Relaxed structures from a DFT study of CO adsorbed on Ge(100)-(2×1), with one H on each dimer atom

They can include metastable forms and reference structures, such as a clean host or a free molecule. Learned potentials proposed many of the starting structures, and made any amorphous part.

A slab (CGe56H24O), relaxed in r2SCAN+rVV10 with the first 32 atoms held:
82
Lattice="11.3135 0 0 0 11.3135 0 0 0 28" pbc="T T F"
H 3.677 0.849 5.007
H 9.331 0.846 5
H 4.808 1.98 5.007
H 10.467 1.982 5
H 0.846 3.674 5
H 6.505 3.677 5.007
H 1.982 4.811 5
H 7.637 4.808 5.007
H 3.674 6.503 5
H 9.334 6.505 5.007
H 4.811 7.639 5
H 10.465 7.637 5.007
H 0.849 9.334 5.007
H 6.503 9.331 5
H 1.98 10.465 5.007
H 7.639 10.467 5
Ge 2.828 0 5.937
Ge 8.485 0 5.937
Ge 0 2.828 5.937
Ge 5.657 2.828 5.937
Ge 2.828 5.657 5.937
Ge 8.485 5.657 5.937
Ge 0 8.485 5.937
Ge 5.657 8.485 5.937
Ge 1.414 1.414 7.352
Ge 7.071 1.414 7.352
Ge 4.243 4.243 7.352
Ge 9.899 4.243 7.352
Ge 1.414 7.071 7.352
Ge 7.071 7.071 7.352
Ge 4.243 9.899 7.352
Ge 9.899 9.899 7.352
Ge 11.291 0.022 8.757
Ge 8.507 2.807 8.758
Ge 2.807 2.851 8.758
Ge 0.023 5.635 8.758
Ge 5.634 5.679 8.758
Ge 2.85 8.462 8.758
Ge 8.463 8.507 8.758
Ge 5.679 11.291 8.758
Ge 4.243 1.415 10.083
Ge 7.07 4.242 10.083
Ge 9.9 7.072 10.083
Ge 1.413 9.898 10.082
Ge 9.9 1.415 10.253
Ge 1.417 4.245 10.255
Ge 4.239 7.068 10.255
Ge 7.07 9.899 10.253
Ge 2.828 0 11.442
Ge 5.655 2.83 11.446
Ge 8.485 5.657 11.442
Ge 0.002 8.483 11.446
Ge 8.485 0 11.71
Ge 0.002 2.83 11.71
Ge 2.828 5.657 11.723
Ge 5.654 8.483 11.711
Ge 1.497 1.332 12.998
Ge 6.989 1.496 12.998
Ge 4.326 4.159 13.011
Ge 9.818 4.326 12.998
Ge 7.152 6.988 12.999
Ge 1.331 7.154 13.01
Ge 9.981 9.818 12.998
Ge 4.159 9.981 12.998
Ge 5.129 0.526 14.257
Ge 3.364 2.288 14.26
Ge 7.959 3.356 14.257
Ge 6.196 5.121 14.26
Ge 10.774 6.192 14.259
Ge 9.011 7.958 14.257
Ge 2.293 9.024 14.259
Ge 0.527 10.787 14.257
H 5.505 0.148 15.7
H 2.986 2.647 15.708
H 8.337 2.98 15.7
H 5.837 5.499 15.708
H 11.133 5.814 15.707
H 8.634 8.334 15.7
H 2.67 8.664 15.707
H 0.151 11.165 15.7
C 2.82 5.659 15.872
O 2.82 5.658 16.999

A slab (CGe56H24O), relaxed in r2SCAN+rVV10 with the first 32 atoms held:
82
Lattice="11.3135 0 0 0 11.3135 0 0 0 28" pbc="T T F"
H 3.677 0.849 5.007
H 9.331 0.846 5
H 4.808 1.98 5.007
H 10.467 1.982 5
H 0.846 3.674 5
H 6.505 3.677 5.007
H 1.982 4.811 5
H 7.637 4.808 5.007
H 3.674 6.503 5
H 9.334 6.505 5.007
H 4.811 7.639 5
H 10.465 7.637 5.007
H 0.849 9.334 5.007
H 6.503 9.331 5
H 1.98 10.465 5.007
H 7.639 10.467 5
Ge 2.828 0 5.937
Ge 8.485 0 5.937
Ge 0 2.828 5.937
Ge 5.657 2.828 5.937
Ge 2.828 5.657 5.937
Ge 8.485 5.657 5.937
Ge 0 8.485 5.937
Ge 5.657 8.485 5.937
Ge 1.414 1.414 7.352
Ge 7.071 1.414 7.352
Ge 4.243 4.243 7.352
Ge 9.899 4.243 7.352
Ge 1.414 7.071 7.352
Ge 7.071 7.071 7.352
Ge 4.243 9.899 7.352
Ge 9.899 9.899 7.352
Ge 11.291 0.023 8.758
Ge 8.508 2.806 8.758
Ge 2.805 2.851 8.758
Ge 0.022 5.634 8.758
Ge 5.636 5.679 8.758
Ge 2.85 8.464 8.758
Ge 8.463 8.507 8.758
Ge 5.678 11.291 8.758
Ge 4.24 1.414 10.083
Ge 7.073 4.243 10.083
Ge 9.899 7.069 10.083
Ge 1.414 9.901 10.083
Ge 9.901 1.416 10.255
Ge 1.411 4.24 10.255
Ge 4.242 7.07 10.252
Ge 7.071 9.9 10.253
Ge 2.826 0.002 11.448
Ge 5.657 2.828 11.44
Ge 8.487 5.654 11.448
Ge -0.001 8.485 11.44
Ge 8.486 0.002 11.711
Ge -0.001 2.828 11.722
Ge 2.826 5.655 11.71
Ge 5.657 8.485 11.71
Ge 1.496 1.33 13.013
Ge 6.989 1.498 12.997
Ge 4.325 4.159 12.996
Ge 9.815 4.324 13.014
Ge 7.151 6.989 12.999
Ge 1.331 7.153 12.996
Ge 9.983 9.818 12.998
Ge 4.161 9.98 12.999
Ge 5.131 0.527 14.256
Ge 3.37 2.293 14.258
Ge 7.943 3.362 14.263
Ge 6.182 5.128 14.257
Ge 10.779 6.199 14.258
Ge 9.012 7.959 14.256
Ge 2.3 9.011 14.257
Ge 0.534 10.771 14.263
H 5.508 0.152 15.699
H 3.016 2.673 15.706
H 8.295 2.981 15.71
H 5.802 5.505 15.699
H 11.16 5.846 15.706
H 8.637 8.336 15.7
H 2.677 8.631 15.699
H 0.155 11.122 15.71
O 11.211 2.741 16.066
C 0.394 3.194 16.972

A slab (CGe56H24O), relaxed in r2SCAN+rVV10 with the first 32 atoms held:
82
Lattice="11.3135 0 0 0 11.3135 0 0 0 28" pbc="T T F"
H 3.677 0.849 5.007
H 9.331 0.846 5
H 4.808 1.98 5.007
H 10.467 1.982 5
H 0.846 3.674 5
H 6.505 3.677 5.007
H 1.982 4.811 5
H 7.637 4.808 5.007
H 3.674 6.503 5
H 9.334 6.505 5.007
H 4.811 7.639 5
H 10.465 7.637 5.007
H 0.849 9.334 5.007
H 6.503 9.331 5
H 1.98 10.465 5.007
H 7.639 10.467 5
Ge 2.828 0 5.937
Ge 8.485 0 5.937
Ge 0 2.828 5.937
Ge 5.657 2.828 5.937
Ge 2.828 5.657 5.937
Ge 8.485 5.657 5.937
Ge 0 8.485 5.937
Ge 5.657 8.485 5.937
Ge 1.414 1.414 7.352
Ge 7.071 1.414 7.352
Ge 4.243 4.243 7.352
Ge 9.899 4.243 7.352
Ge 1.414 7.071 7.352
Ge 7.071 7.071 7.352
Ge 4.243 9.899 7.352
Ge 9.899 9.899 7.352
Ge 11.291 0.023 8.758
Ge 8.508 2.806 8.758
Ge 2.805 2.85 8.758
Ge 0.022 5.633 8.758
Ge 5.635 5.679 8.758
Ge 2.85 8.463 8.758
Ge 8.463 8.507 8.758
Ge 5.678 11.291 8.758
Ge 4.24 1.413 10.083
Ge 7.072 4.243 10.083
Ge 9.899 7.069 10.083
Ge 1.414 9.9 10.083
Ge 9.902 1.417 10.255
Ge 1.412 4.24 10.255
Ge 4.242 7.07 10.253
Ge 7.071 9.9 10.253
Ge 2.826 0.001 11.447
Ge 5.656 2.828 11.441
Ge 8.486 5.654 11.448
Ge 0 8.484 11.441
Ge 8.487 0.002 11.71
Ge 0 2.828 11.723
Ge 2.826 5.654 11.711
Ge 5.657 8.485 11.71
Ge 1.498 1.33 13.013
Ge 6.988 1.497 12.997
Ge 4.324 4.158 12.998
Ge 9.816 4.326 13.013
Ge 7.152 6.99 12.999
Ge 1.33 7.152 12.998
Ge 9.982 9.816 12.997
Ge 4.162 9.98 12.999
Ge 5.131 0.527 14.257
Ge 3.369 2.293 14.263
Ge 7.942 3.363 14.259
Ge 6.181 5.129 14.256
Ge 10.778 6.197 14.263
Ge 9.012 7.959 14.257
Ge 2.301 9.009 14.256
Ge 0.535 10.77 14.259
H 5.511 0.15 15.699
H 3.015 2.671 15.71
H 8.296 2.984 15.708
H 5.804 5.504 15.7
H 11.156 5.842 15.71
H 8.635 8.339 15.699
H 2.676 8.632 15.7
H 0.156 11.124 15.707
O 0.078 2.907 16
C 11.018 2.525 16.992
